Relaxed structures from a DFT study of an O vacancy holding one H in amorphous In-Ga-Zn oxide (In:Ga:Zn = 1:1:4)

They can include metastable forms and reference structures, such as a clean host or a free molecule. Learned potentials proposed many of the starting structures, and made any amorphous part.

A periodic cell (Ga12HIn12O83Zn48, charge +1), relaxed in r2SCAN:
156
Lattice="12.551 0 0 0 12.551 0 0 0 12.551" pbc="T T T"
O 7.104 9.277 0.038
O 0.745 8.771 0.133
O 0.685 4.465 0.311
O 10.537 6.212 0.458
In 0.224 6.616 0.462
O 8.703 11.948 0.52
In 6.969 5.992 0.618
O 10.267 2.907 0.684
Zn 2.109 3.179 0.811
Zn 3.949 5.713 0.835
O 5.652 11.982 0.754
Zn 2.161 10.033 0.893
Zn 9.24 1.295 1.006
O 5.527 2.479 0.977
O 0.629 11.317 1.142
O 7.977 4.401 1.468
O 10.192 9.734 1.466
O 2.797 1.468 1.587
Zn 9.933 4.631 1.577
Zn 3.953 12.442 1.595
Zn 1.032 0.624 1.716
Zn 10.006 7.792 1.652
Zn 12.15 9.691 1.795
O 3.135 4.355 1.938
O 5.359 6.411 1.908
O 8.14 7.288 1.896
Ga 6.965 3.013 2.06
Zn 7.024 8.896 2.066
Ga 9.239 11.136 2.146
O 12.043 7.657 2.209
O 7.847 1.423 2.416
O 3.232 10.799 2.408
Zn 6.639 12.426 2.421
In 4.216 2.624 2.744
O 10.079 0.035 2.878
O 7.585 10.697 2.919
O 4.978 0.591 3.261
O 5.944 3.47 3.542
Zn 2.389 5.036 3.52
O 10.17 5.157 3.484
O 5.739 8.566 3.49
O 0.836 0.588 3.627
Zn 8.459 6.291 3.61
Ga 5.403 6.729 3.731
O 12.495 10.506 3.756
Zn 4.283 9.648 3.886
In 11.636 6.794 4.035
In 1.915 11.192 3.998
Zn 11.634 12.351 3.959
O 9.736 7.685 4.205
Zn 8.9 0.909 4.255
O 2.957 3.184 4.379
O 0.903 5.787 4.431
O 6.882 6.104 4.647
O 3.762 6.202 4.569
O 2.619 9.335 4.749
Zn 1.872 1.704 4.893
Zn 9.768 3.867 4.925
Zn 7.08 10.517 4.886
Ga 4.74 0.171 5.035
O 8.452 2.506 5.193
O 11.658 3.234 5.228
O 5.188 10.933 5.221
Zn 6.533 2.833 5.256
O 2.909 12.538 5.335
Zn 2.311 7.569 5.395
O 12.538 8.062 5.549
Ga 12.175 9.851 5.468
O 10.365 10.146 5.505
O 8.106 12.089 5.501
O 10.835 0.452 5.63
Zn 3.855 4.444 5.648
Ga 9.305 8.665 5.661
O 5.635 1.31 6.116
In 0.38 4.583 6.054
O 7.555 9.052 6.082
Ga 11.758 1.788 6.401
Zn 7.101 5.411 6.43
Zn 9.72 11.662 6.522
O 5.55 4.133 6.571
O 1.036 1.493 6.684
O 8.991 4.681 6.651
O 2.233 4.195 6.83
O 0.47 10.938 6.754
Zn 7.241 0.532 6.929
Zn 4.706 10.634 7.119
Zn 1.915 12.246 7.086
O 9.786 7.906 7.233
O 2.143 7.304 7.355
O 11.968 5.755 7.506
Zn 9.961 6.057 7.494
Zn 0.18 7.632 7.454
Ga 6.776 8.259 7.587
O 5.028 8.803 7.558
Zn 9.21 3.066 7.795
O 11.161 2.623 7.934
O 7.104 6.51 8.04
O 6.125 11.815 8.012
Zn 1.862 2.68 8.197
Zn 2.219 5.593 8.235
O 8.293 1.37 8.322
Ga 4.797 3.855 8.265
O 3.388 11.691 8.265
O 3.778 2.335 8.448
Zn 12.031 10.793 8.376
O 10.074 11.053 8.359
Zn 3.717 7.838 8.566
Zn 4.744 0.675 8.695
O 4.075 5.535 8.737
O 11.999 8.824 8.764
In 9.792 8.939 8.999
O 7.541 9.136 9.133
Ga 6.855 10.875 9.385
Zn 9.564 0.158 9.456
O 0.858 1.563 9.513
O 1.255 4.467 9.453
Zn 8.054 5.609 9.534
O 10.004 6.36 9.529
Ga 11.505 1.728 9.583
O 8.712 3.819 9.623
In 11.792 5.146 9.618
O 5.957 3.879 9.715
Zn 7.316 2.358 9.761
O 2.453 8.898 9.863
In 3.393 10.77 10.237
Zn 5.274 5.777 10.265
O 5.656 1.231 10.444
O 4.989 7.675 10.375
O 8.162 11.636 10.446
O 12.261 10.856 10.488
O 11.32 3.346 10.632
In 0.463 8.666 10.59
O 5.46 10.809 10.576
H 11.358 10.605 10.762
O 0.019 6.646 10.896
Zn 6.766 8.267 10.881
Ga 1.9 1.496 11.018
O 9.967 8.989 11.067
Zn 1.892 4.897 11.196
Zn 9.444 3.178 11.328
O 7.764 6.591 11.284
O 2.384 12.281 11.25
Zn 9.777 7.01 11.411
O 2.916 2.982 11.499
Zn 3.388 7.933 11.469
In 5.081 2.985 11.559
In 6.931 0.194 11.826
O 8.021 1.955 11.759
Zn 0.501 11.922 11.883
Zn 8.849 10.247 12.016
O 5.301 5.051 12.078
O 2.533 6.412 12.26
O 3.604 9.703 12.252
O 0.544 1.385 12.426
Zn 12.008 3.031 12.466
Zn 5.419 10.207 12.506

A periodic cell (Ga12HIn12O83Zn48, charge +1), relaxed in HSE06:
156
Lattice="12.551 0 0 0 12.551 0 0 0 12.551" pbc="T T T"
O 7.076 9.273 0.029
O 0.736 8.763 0.128
O 0.683 4.479 0.318
O 10.533 6.224 0.451
In 0.209 6.622 0.459
O 8.706 11.943 0.518
In 6.965 5.986 0.621
O 10.274 2.914 0.681
O 5.657 11.992 0.737
Zn 2.112 3.186 0.81
Zn 3.95 5.703 0.842
Zn 2.153 10.036 0.889
Zn 9.242 1.299 0.996
O 5.521 2.478 0.965
O 0.624 11.314 1.134
O 7.967 4.388 1.429
O 10.186 9.73 1.482
O 2.799 1.474 1.59
Zn 9.921 4.635 1.579
Zn 10.003 7.789 1.646
Zn 3.965 12.454 1.598
Zn 1.042 0.616 1.71
Zn 12.14 9.69 1.791
O 3.131 4.352 1.945
O 5.366 6.403 1.907
O 8.137 7.283 1.898
Ga 6.961 3.008 2.04
Zn 7.023 8.892 2.065
Ga 9.237 11.139 2.14
O 12.044 7.648 2.205
O 7.847 1.424 2.399
O 3.224 10.814 2.407
Zn 6.644 12.428 2.405
In 4.217 2.632 2.734
O 10.079 0.025 2.884
O 7.588 10.7 2.917
O 4.983 0.598 3.252
O 5.942 3.465 3.517
Zn 2.379 5.028 3.532
O 10.157 5.162 3.482
O 5.714 8.561 3.468
O 0.843 0.581 3.62
Zn 8.457 6.306 3.623
Ga 5.399 6.731 3.725
O 12.511 10.504 3.768
Zn 4.293 9.681 3.875
In 11.639 6.793 4.023
In 1.917 11.2 3.99
Zn 11.64 12.348 3.958
O 9.752 7.669 4.24
Zn 8.905 0.908 4.256
O 2.972 3.177 4.376
O 0.84 5.721 4.392
O 6.87 6.11 4.648
O 3.753 6.21 4.571
O 2.634 9.365 4.756
Zn 1.877 1.7 4.888
Zn 9.778 3.871 4.934
Zn 7.099 10.528 4.894
Ga 4.744 0.176 5.021
O 8.454 2.514 5.167
Zn 6.537 2.834 5.23
O 11.663 3.231 5.247
O 5.204 10.946 5.217
O 2.917 12.532 5.321
Zn 2.399 7.611 5.438
O 12.55 8.048 5.543
Ga 12.201 9.837 5.472
O 10.393 10.123 5.535
O 8.126 12.091 5.514
O 10.862 0.447 5.635
Zn 3.856 4.436 5.649
Ga 9.323 8.657 5.685
O 5.647 1.31 6.087
In 0.365 4.591 6.054
O 7.57 9.049 6.075
Ga 11.771 1.785 6.407
Zn 7.104 5.416 6.435
Zn 9.747 11.658 6.513
O 5.552 4.131 6.571
O 1.045 1.486 6.68
O 8.997 4.684 6.662
O 2.214 4.197 6.816
O 0.478 10.917 6.771
Zn 7.235 0.535 6.925
Zn 4.714 10.639 7.118
Zn 1.92 12.231 7.07
O 9.754 7.907 7.272
O 2.162 7.312 7.37
Zn 0.193 7.634 7.45
O 11.981 5.755 7.514
Zn 9.976 6.058 7.513
O 5.041 8.805 7.548
Ga 6.79 8.265 7.583
Zn 9.219 3.069 7.816
O 11.164 2.61 7.934
O 7.107 6.519 8.043
O 6.119 11.824 8.014
Zn 1.874 2.676 8.188
Zn 2.236 5.583 8.222
O 8.284 1.371 8.324
Ga 4.811 3.85 8.265
O 3.385 11.686 8.27
O 3.79 2.336 8.436
Zn 12.03 10.778 8.389
O 10.076 11.057 8.365
Zn 3.743 7.845 8.583
Zn 4.733 0.667 8.718
O 4.084 5.522 8.731
O 11.996 8.812 8.776
In 9.786 8.977 8.998
O 7.532 9.152 9.129
Ga 6.832 10.879 9.387
Zn 9.549 0.161 9.465
O 0.864 1.582 9.518
O 1.263 4.492 9.461
Zn 8.06 5.606 9.538
O 10.017 6.313 9.545
Ga 11.515 1.74 9.587
O 8.698 3.81 9.632
In 11.813 5.154 9.627
O 5.946 3.867 9.726
Zn 7.314 2.355 9.77
O 2.442 8.91 9.87
In 3.367 10.773 10.235
Zn 5.252 5.767 10.278
O 4.972 7.668 10.372
O 5.654 1.233 10.465
O 12.239 10.832 10.508
O 8.131 11.635 10.453
O 11.329 3.36 10.626
In 0.467 8.66 10.591
O 5.423 10.798 10.55
H 11.346 10.565 10.786
O 0.022 6.653 10.903
Zn 6.757 8.257 10.868
Ga 1.891 1.5 11.024
O 9.937 8.991 11.053
Zn 1.885 4.911 11.209
O 2.355 12.28 11.23
Zn 9.453 3.179 11.325
O 7.747 6.586 11.289
Zn 9.768 7.01 11.397
O 2.915 2.975 11.502
Zn 3.379 7.948 11.476
In 5.068 2.985 11.56
In 6.936 0.208 11.832
O 8.044 1.934 11.757
Zn 0.477 11.932 11.878
Zn 8.811 10.246 12.005
O 5.299 5.042 12.083
O 3.59 9.718 12.249
O 2.54 6.421 12.27
O 0.544 1.395 12.428
Zn 12.008 3.045 12.461
Zn 5.408 10.228 12.479

A periodic cell (Ga12HIn12O83Zn48, charge +1), relaxed in r2SCAN:
156
Lattice="12.551 0 0 0 12.551 0 0 0 12.551" pbc="T T T"
O 0.618 8.739 0.118
O 7.015 9.261 0.093
O 0.651 4.482 0.311
O 10.509 6.129 0.426
In 0.182 6.612 0.432
In 6.978 5.943 0.603
O 8.676 11.908 0.559
Zn 1.892 10.071 0.739
O 5.572 11.907 0.733
O 5.599 2.309 0.831
O 10.33 2.844 0.771
Zn 2.078 3.274 0.829
Zn 3.951 5.748 0.821
Zn 3.735 12.549 0.786
O 0.147 11.354 0.899
O 8 4.226 1.18
Zn 9.427 1.2 1.307
O 2.719 1.569 1.471
O 10.035 9.659 1.502
Zn 1.11 0.387 1.619
Zn 9.924 4.59 1.621
Zn 9.961 7.705 1.604
Zn 12.008 9.704 1.774
O 3.214 4.357 1.929
O 5.387 6.427 1.882
O 8.115 7.217 1.935
Ga 6.964 2.929 1.971
O 2.73 11.273 1.956
Zn 6.941 8.834 2.102
O 11.952 7.638 2.19
Ga 9.129 11.084 2.197
O 7.796 1.334 2.409
Zn 6.46 12.372 2.433
In 4.198 2.499 2.68
O 10.046 12.533 2.898
O 7.488 10.68 2.978
O 4.91 0.562 3.296
O 5.92 3.456 3.401
Zn 2.42 4.989 3.501
O 10.155 5.137 3.49
O 0.858 0.574 3.554
O 5.775 8.442 3.619
Zn 8.461 6.302 3.679
Ga 5.418 6.6 3.724
O 0 10.496 3.704
In 2.026 11.171 3.878
Zn 11.684 12.355 3.905
In 11.628 6.783 4.03
Zn 8.891 0.896 4.311
O 2.968 3.133 4.343
O 9.735 7.619 4.33
O 0.937 5.805 4.41
Zn 4.475 9.37 4.527
O 6.885 5.945 4.647
O 3.773 6.139 4.552
O 2.634 9.28 4.628
Zn 1.866 1.653 4.834
Zn 9.771 3.875 4.976
Zn 7.152 10.574 4.964
Ga 4.741 0.174 5.063
O 8.42 2.553 5.093
Zn 6.505 2.851 5.146
O 11.653 3.273 5.296
Zn 2.17 7.509 5.301
O 2.913 12.477 5.321
Ga 12.216 9.873 5.427
O 5.255 10.954 5.377
O 0 8.069 5.526
O 10.395 10.147 5.475
O 10.867 0.489 5.572
Zn 3.856 4.389 5.617
O 8.177 12.105 5.599
Ga 9.339 8.679 5.731
O 5.681 1.335 6.079
In 0.422 4.607 6.06
O 7.579 9.057 6.105
Ga 11.792 1.787 6.413
Zn 7.111 5.37 6.471
Zn 9.847 11.677 6.533
O 5.545 4.113 6.553
O 1.066 1.494 6.663
O 9.011 4.646 6.743
O 0.489 10.924 6.725
O 2.265 4.164 6.828
Zn 7.234 0.57 6.966
Zn 1.917 12.23 7.052
O 2.119 7.278 7.273
O 9.767 7.944 7.329
Zn 4.727 10.688 7.292
O 11.974 5.768 7.491
Zn 9.969 6.089 7.521
Zn 0.171 7.658 7.461
O 5.029 8.789 7.451
Ga 6.794 8.268 7.61
Zn 9.295 3.089 7.921
O 11.194 2.526 8.002
O 7.11 6.508 8.05
O 6.123 11.895 8.092
Zn 1.892 2.654 8.204
Ga 4.786 3.867 8.242
Zn 2.224 5.601 8.209
O 8.37 1.369 8.335
O 3.345 11.725 8.312
O 10.244 11.105 8.369
O 3.807 2.333 8.529
Zn 3.719 7.836 8.49
Zn 12.273 10.811 8.493
O 4.079 5.558 8.717
O 11.982 8.834 8.783
Zn 4.711 0.65 8.874
In 9.822 9.079 9.036
O 7.528 9.176 9.14
Zn 9.595 0.09 9.432
O 1.27 4.46 9.423
O 0.932 1.522 9.534
Zn 8.04 5.58 9.54
O 10.009 6.214 9.542
Ga 6.786 10.883 9.462
In 11.828 5.124 9.621
Ga 11.585 1.692 9.67
Zn 7.3 2.365 9.678
O 5.964 3.906 9.679
O 8.679 3.775 9.781
O 2.506 8.771 9.785
Zn 5.295 5.797 10.244
O 0.652 10.915 10.242
In 3.097 10.808 10.263
O 5.059 7.682 10.382
O 5.821 1.297 10.497
O 5.312 10.819 10.534
O 8.14 11.632 10.478
In 0.507 8.706 10.564
O 11.336 3.325 10.673
O 0.029 6.657 10.867
Zn 6.824 8.257 10.911
Ga 1.949 1.491 11.068
O 9.87 8.915 11.088
Zn 1.905 4.929 11.17
O 7.772 6.56 11.287
O 2.995 0.036 11.426
H 9.097 1.076 11.392
Zn 9.789 6.96 11.366
Zn 3.415 7.918 11.405
In 5.002 3.019 11.507
O 2.877 3.08 11.482
Zn 9.483 3.378 11.497
O 8.404 1.683 11.71
Zn 0.004 11.982 11.669
In 6.902 0.143 11.922
O 5.291 5.046 12.063
Zn 8.859 10.19 12.103
O 3.444 9.706 12.196
O 0.508 1.29 12.311
O 2.532 6.428 12.25
Zn 5.298 10.143 12.413
Zn 12.057 2.966 12.495

A periodic cell (Ga12HIn12O83Zn48, charge +1), relaxed in HSE06:
156
Lattice="12.551 0 0 0 12.551 0 0 0 12.551" pbc="T T T"
O 0.603 8.739 0.118
O 6.992 9.256 0.082
O 0.652 4.497 0.317
O 10.507 6.143 0.42
In 0.17 6.619 0.427
In 6.978 5.939 0.612
O 8.679 11.905 0.551
Zn 1.881 10.092 0.716
O 5.583 11.924 0.708
Zn 3.741 0.009 0.775
O 5.591 2.333 0.84
O 10.33 2.858 0.762
Zn 2.09 3.286 0.825
Zn 3.956 5.744 0.832
O 0.148 11.358 0.878
O 7.987 4.24 1.219
Zn 9.427 1.217 1.318
O 2.728 1.578 1.466
O 10.025 9.662 1.509
Zn 1.123 0.387 1.609
Zn 9.919 4.599 1.619
Zn 9.961 7.706 1.605
Zn 11.995 9.707 1.75
O 3.208 4.359 1.939
O 5.397 6.424 1.885
O 8.116 7.219 1.937
O 2.718 11.29 1.948
Ga 6.954 2.934 1.983
Zn 6.937 8.83 2.099
O 11.953 7.627 2.189
Ga 9.122 11.094 2.187
O 7.789 1.339 2.397
Zn 6.455 12.38 2.419
In 4.192 2.503 2.681
O 10.04 12.535 2.893
O 7.489 10.686 2.972
O 4.905 0.565 3.286
O 5.906 3.443 3.408
O 0.857 0.574 3.541
Zn 2.421 4.986 3.519
O 10.164 5.141 3.49
O 5.757 8.44 3.605
Zn 8.464 6.306 3.682
Ga 5.418 6.6 3.725
O 0.001 10.5 3.707
In 2.016 11.172 3.857
Zn 11.685 12.357 3.894
In 11.633 6.784 4.023
Zn 8.897 0.89 4.32
O 2.971 3.129 4.344
O 0.916 5.794 4.413
O 9.751 7.593 4.371
Zn 4.473 9.387 4.512
O 6.882 5.954 4.65
O 3.774 6.136 4.554
O 2.631 9.29 4.602
Zn 1.867 1.644 4.825
Ga 4.737 0.167 5.045
Zn 9.783 3.881 4.984
Zn 7.16 10.568 4.964
O 8.428 2.559 5.067
Zn 6.511 2.838 5.142
O 11.666 3.276 5.32
Zn 2.17 7.526 5.308
O 2.912 12.459 5.298
Ga 12.226 9.867 5.424
O 5.259 10.956 5.373
O 0.006 8.066 5.523
O 10.407 10.124 5.494
O 10.885 0.485 5.567
Zn 3.862 4.383 5.621
O 8.188 12.096 5.604
Ga 9.349 8.665 5.754
O 5.684 1.318 6.056
In 0.417 4.62 6.066
O 7.588 9.048 6.103
Ga 11.806 1.78 6.412
Zn 7.112 5.37 6.473
Zn 9.867 11.67 6.519
O 5.549 4.103 6.563
O 1.074 1.481 6.657
O 0.49 10.907 6.732
O 2.25 4.162 6.822
O 9.019 4.645 6.751
Zn 7.222 0.551 6.961
Zn 1.923 12.209 7.03
O 2.126 7.284 7.28
Zn 4.733 10.692 7.294
O 9.747 7.944 7.363
O 11.985 5.768 7.502
Zn 9.98 6.086 7.541
Zn 0.178 7.664 7.465
O 5.041 8.795 7.462
Ga 6.801 8.267 7.611
Zn 9.304 3.08 7.929
O 11.188 2.481 8.001
O 7.117 6.511 8.052
O 6.117 11.898 8.103
Zn 1.912 2.641 8.188
Zn 2.24 5.595 8.199
O 8.356 1.363 8.328
Ga 4.797 3.861 8.252
O 3.337 11.715 8.312
O 10.241 11.108 8.371
O 3.823 2.327 8.522
Zn 3.724 7.853 8.5
Zn 12.269 10.801 8.499
O 4.084 5.542 8.716
O 11.975 8.829 8.798
Zn 4.698 0.634 8.905
In 9.817 9.104 9.038
O 7.521 9.183 9.138
Zn 9.568 0.089 9.423
O 1.276 4.488 9.435
O 0.95 1.539 9.538
Zn 8.04 5.566 9.546
Ga 6.767 10.877 9.466
In 11.852 5.142 9.633
O 10.016 6.166 9.557
Ga 11.611 1.699 9.676
Zn 7.291 2.356 9.671
O 5.958 3.896 9.694
O 8.667 3.756 9.774
O 2.492 8.781 9.792
Zn 5.266 5.791 10.259
In 3.076 10.811 10.259
O 0.648 10.914 10.25
O 5.041 7.677 10.38
O 5.827 1.303 10.523
O 5.281 10.807 10.507
O 8.115 11.627 10.481
In 0.505 8.714 10.571
O 11.353 3.337 10.659
O 0.025 6.676 10.876
Zn 6.812 8.241 10.9
Ga 1.959 1.504 11.072
O 9.843 8.912 11.074
Zn 1.912 4.939 11.183
O 7.758 6.547 11.294
O 2.995 0.042 11.409
H 9.129 1.049 11.429
Zn 9.778 6.958 11.354
Zn 3.404 7.934 11.41
In 5.01 3.025 11.52
O 2.893 3.085 11.484
Zn 9.506 3.352 11.465
O 8.435 1.663 11.714
Zn 12.527 12.013 11.655
In 6.924 0.154 11.922
O 5.295 5.044 12.071
Zn 8.826 10.176 12.104
O 3.432 9.724 12.188
O 0.518 1.312 12.308
O 2.54 6.438 12.261
Zn 5.29 10.167 12.388
Zn 12.058 2.985 12.491

A periodic cell (Ga12HIn12O83Zn48, charge +1), relaxed in r2SCAN:
156
Lattice="12.551 0 0 0 12.551 0 0 0 12.551" pbc="T T T"
O 6.963 9.258 0.038
O 0.655 8.774 0.265
O 0.663 4.475 0.356
O 10.501 6.129 0.373
In 0.214 6.623 0.495
O 8.742 11.92 0.569
O 10.239 2.786 0.652
In 6.915 5.94 0.655
O 5.665 11.951 0.728
O 5.651 2.377 0.911
Zn 2.081 3.214 0.875
Zn 3.895 5.746 0.876
Zn 2.086 10.047 1
O 0.559 11.374 1.081
Zn 9.519 1.123 1.3
O 7.98 4.276 1.261
O 10.093 9.638 1.447
Zn 9.895 4.597 1.511
Zn 3.922 12.419 1.505
O 2.795 1.508 1.582
Zn 1.101 0.55 1.748
Zn 9.989 7.688 1.656
Zn 12.071 9.667 1.723
O 5.327 6.396 1.945
O 8.115 7.231 1.898
O 3.165 4.342 1.982
Zn 6.944 8.848 2.019
Ga 7.033 2.944 2.055
O 11.93 7.515 2.232
Ga 9.198 11.032 2.191
O 7.882 1.35 2.394
Zn 6.619 12.373 2.425
O 3.151 10.869 2.468
In 4.267 2.595 2.718
O 7.543 10.651 2.944
O 10.075 12.498 2.909
O 4.969 0.566 3.207
O 10.106 5.084 3.436
O 5.992 3.467 3.483
O 5.754 8.535 3.515
O 0.806 0.514 3.63
Zn 2.393 4.95 3.585
Zn 8.431 6.283 3.636
O 12.374 10.372 3.563
Ga 5.378 6.71 3.771
Zn 4.266 9.641 3.753
Zn 11.654 12.234 3.988
In 11.596 6.65 4.054
In 1.838 11.021 4.187
O 9.714 7.601 4.296
Zn 8.924 0.812 4.364
O 3.03 3.111 4.396
O 0.884 5.667 4.476
O 2.614 9.05 4.465
O 3.78 6.11 4.626
O 6.86 6.043 4.656
Zn 1.92 1.602 4.787
Zn 9.752 3.84 4.928
Zn 7.029 10.461 4.912
Ga 4.697 0.122 4.981
O 8.446 2.484 5.116
Zn 6.54 2.795 5.205
O 5.136 10.879 5.204
Ga 12.08 9.689 5.279
O 11.607 3.262 5.361
Zn 2.33 7.472 5.423
O 2.912 12.5 5.368
O 10.321 10.129 5.539
O 10.817 0.434 5.629
O 12.435 7.926 5.556
O 8.133 11.988 5.568
Zn 3.884 4.379 5.676
Ga 9.253 8.647 5.697
O 5.665 1.265 5.99
O 7.489 8.978 6.085
O 0.781 10.757 6.066
In 0.359 4.594 6.178
Ga 11.783 1.735 6.413
Zn 7.114 5.354 6.426
O 1.061 1.501 6.57
O 5.574 4.078 6.601
Zn 9.774 11.643 6.629
O 9.014 4.645 6.687
Zn 7.17 0.474 6.9
O 2.249 4.109 6.875
Zn 4.606 10.643 7.112
Zn 1.694 12.091 7.144
O 9.736 7.968 7.301
O 2.081 7.206 7.378
Zn 9.876 6.116 7.495
Zn 0.138 7.73 7.493
O 4.956 8.785 7.533
O 11.899 5.809 7.59
Ga 6.699 8.197 7.587
Zn 2.304 2.318 7.812
Zn 9.314 3.075 7.868
O 11.253 2.488 8.04
O 7.026 6.443 8.03
O 6.097 11.77 8.033
H 0.164 12.35 8.067
O 8.295 1.387 8.2
Ga 4.913 3.796 8.318
Zn 2.182 5.491 8.281
O 3.282 11.652 8.273
O 4.045 2.192 8.492
O 10.045 11.203 8.539
Zn 3.592 7.96 8.577
Zn 12.116 11.014 8.637
O 11.954 9.016 8.749
Zn 4.773 0.459 8.932
O 3.944 5.266 8.926
In 9.758 9.047 9.048
O 7.449 9.05 9.14
Ga 12.459 2.79 9.384
Ga 6.607 10.703 9.43
Zn 9.061 0.067 9.517
O 1.296 1.657 9.477
O 0.973 4.466 9.494
O 9.833 6.493 9.549
Zn 7.94 5.561 9.564
Zn 7.356 2.355 9.681
O 8.789 3.837 9.656
O 6.083 3.92 9.758
In 11.618 5.484 9.754
O 2.356 8.77 9.878
In 2.981 10.779 10.249
Zn 5.174 5.781 10.322
O 4.904 7.656 10.354
O 5.112 10.755 10.445
O 0.569 10.909 10.38
O 5.803 1.272 10.557
O 7.897 11.366 10.56
O 11.388 3.521 10.69
In 0.338 8.841 10.684
O 0.057 6.798 10.939
Zn 6.674 8.216 10.908
O 8.625 1.371 11.042
Ga 2.111 1.537 11.122
O 9.934 8.955 11.11
Zn 1.865 4.888 11.208
Zn 9.547 3.037 11.274
O 7.654 6.549 11.312
O 2.958 3.132 11.548
Zn 9.593 7.054 11.478
Zn 3.304 7.939 11.473
O 2.743 12.448 11.508
In 5.093 3.018 11.569
In 7.058 0.228 11.941
Zn 0.578 12.018 11.86
O 5.246 5.051 12.123
Zn 8.788 10.174 12.066
O 0.597 1.449 12.347
O 2.484 6.397 12.285
O 3.455 9.683 12.291
Zn 5.279 10.26 12.361
Zn 12.012 3.026 12.54

A periodic cell (Ga12HIn12O83Zn48, charge +1), relaxed in HSE06:
156
Lattice="12.551 0 0 0 12.551 0 0 0 12.551" pbc="T T T"
O 6.943 9.257 0.027
O 0.653 8.77 0.261
O 0.661 4.488 0.357
O 10.492 6.138 0.37
In 0.202 6.629 0.492
O 10.245 2.794 0.649
O 8.744 11.918 0.56
In 6.91 5.934 0.651
O 5.672 11.97 0.716
O 5.62 2.402 0.916
Zn 2.082 3.217 0.875
Zn 3.895 5.724 0.88
Zn 2.085 10.056 0.999
O 0.562 11.376 1.073
O 7.965 4.274 1.243
Zn 9.519 1.131 1.3
Zn 9.88 4.6 1.512
O 10.088 9.642 1.454
Zn 3.94 12.433 1.536
O 2.795 1.509 1.592
Zn 9.984 7.692 1.65
Zn 12.064 9.67 1.714
Zn 1.112 0.54 1.753
O 5.334 6.376 1.942
O 8.109 7.226 1.889
Ga 7.017 2.949 2.042
O 3.149 4.342 1.994
Zn 6.95 8.847 2.013
O 11.927 7.509 2.221
Ga 9.195 11.042 2.179
O 7.875 1.361 2.354
Zn 6.629 12.387 2.412
O 3.144 10.881 2.478
In 4.258 2.61 2.717
O 7.548 10.661 2.939
O 10.073 12.498 2.909
O 4.979 0.582 3.207
O 10.086 5.084 3.434
O 5.986 3.462 3.473
O 5.733 8.528 3.483
O 0.807 0.509 3.63
Zn 2.373 4.954 3.599
Zn 8.424 6.29 3.636
O 12.394 10.364 3.56
Zn 4.288 9.68 3.745
Ga 5.383 6.709 3.757
In 11.588 6.647 4.033
Zn 11.66 12.223 3.984
In 1.842 11.027 4.196
O 9.717 7.587 4.311
Zn 8.96 0.803 4.395
O 3.034 3.109 4.397
O 0.779 5.556 4.405
O 2.659 9.089 4.509
O 3.779 6.121 4.634
O 6.851 6.05 4.657
Zn 1.919 1.596 4.789
Zn 9.757 3.84 4.933
Zn 7.052 10.472 4.917
Ga 4.704 0.131 4.975
O 8.449 2.483 5.09
Zn 6.547 2.787 5.187
O 5.16 10.897 5.202
Ga 12.098 9.667 5.265
O 11.591 3.241 5.401
O 2.924 12.498 5.356
Zn 2.537 7.543 5.519
O 12.409 7.904 5.549
O 10.834 0.42 5.634
O 10.344 10.105 5.552
O 8.153 11.985 5.587
Zn 3.887 4.368 5.675
Ga 9.27 8.633 5.709
O 5.676 1.264 5.98
O 7.502 8.972 6.071
O 0.784 10.746 6.054
In 0.34 4.592 6.16
Ga 11.791 1.715 6.434
Zn 7.11 5.359 6.431
O 1.068 1.493 6.573
O 5.571 4.078 6.605
Zn 9.799 11.622 6.628
O 9.015 4.646 6.694
Zn 7.168 0.468 6.901
O 2.223 4.122 6.859
Zn 4.612 10.64 7.108
Zn 1.693 12.077 7.14
O 9.698 7.962 7.329
O 2.119 7.225 7.402
Zn 9.9 6.11 7.503
Zn 0.161 7.731 7.472
O 4.964 8.778 7.516
O 11.922 5.802 7.594
Ga 6.714 8.204 7.578
Zn 2.295 2.337 7.815
Zn 9.315 3.073 7.88
O 7.022 6.452 8.031
O 6.087 11.775 8.037
O 11.249 2.46 8.057
H 0.15 12.345 8.058
O 8.286 1.384 8.205
Ga 4.915 3.793 8.319
Zn 2.185 5.486 8.271
O 3.277 11.64 8.273
O 4.045 2.192 8.473
O 10.042 11.194 8.548
Zn 3.639 7.961 8.627
Zn 12.106 11.007 8.664
O 11.957 8.993 8.759
Zn 4.76 0.461 8.931
O 3.941 5.256 8.922
In 9.765 9.057 9.048
O 7.437 9.063 9.132
Ga 12.451 2.804 9.385
Ga 6.596 10.708 9.427
Zn 9.053 0.069 9.515
O 1.289 1.682 9.477
O 0.973 4.475 9.501
Zn 7.943 5.553 9.559
O 9.845 6.447 9.555
Zn 7.35 2.348 9.688
O 8.767 3.821 9.66
O 6.067 3.908 9.765
In 11.643 5.497 9.757
O 2.365 8.79 9.892
In 2.979 10.785 10.245
Zn 5.157 5.768 10.329
O 4.891 7.646 10.359
O 5.099 10.748 10.431
O 0.544 10.897 10.395
O 5.799 1.277 10.574
O 7.879 11.376 10.554
O 11.385 3.54 10.682
In 0.36 8.837 10.682
O 0.056 6.808 10.947
Zn 6.672 8.21 10.892
O 8.624 1.367 11.053
Ga 2.099 1.551 11.116
O 9.883 8.942 11.093
Zn 1.862 4.892 11.223
Zn 9.548 3.034 11.271
O 7.634 6.54 11.309
Zn 9.578 7.039 11.464
Zn 3.301 7.956 11.495
O 2.713 12.454 11.47
In 5.087 3.017 11.573
O 2.96 3.129 11.551
In 7.064 0.23 11.934
Zn 0.579 12.029 11.857
O 5.245 5.043 12.124
Zn 8.76 10.173 12.056
O 0.6 1.466 12.345
O 2.49 6.403 12.292
O 3.455 9.701 12.298
Zn 5.276 10.282 12.35
Zn 12.011 3.041 12.528
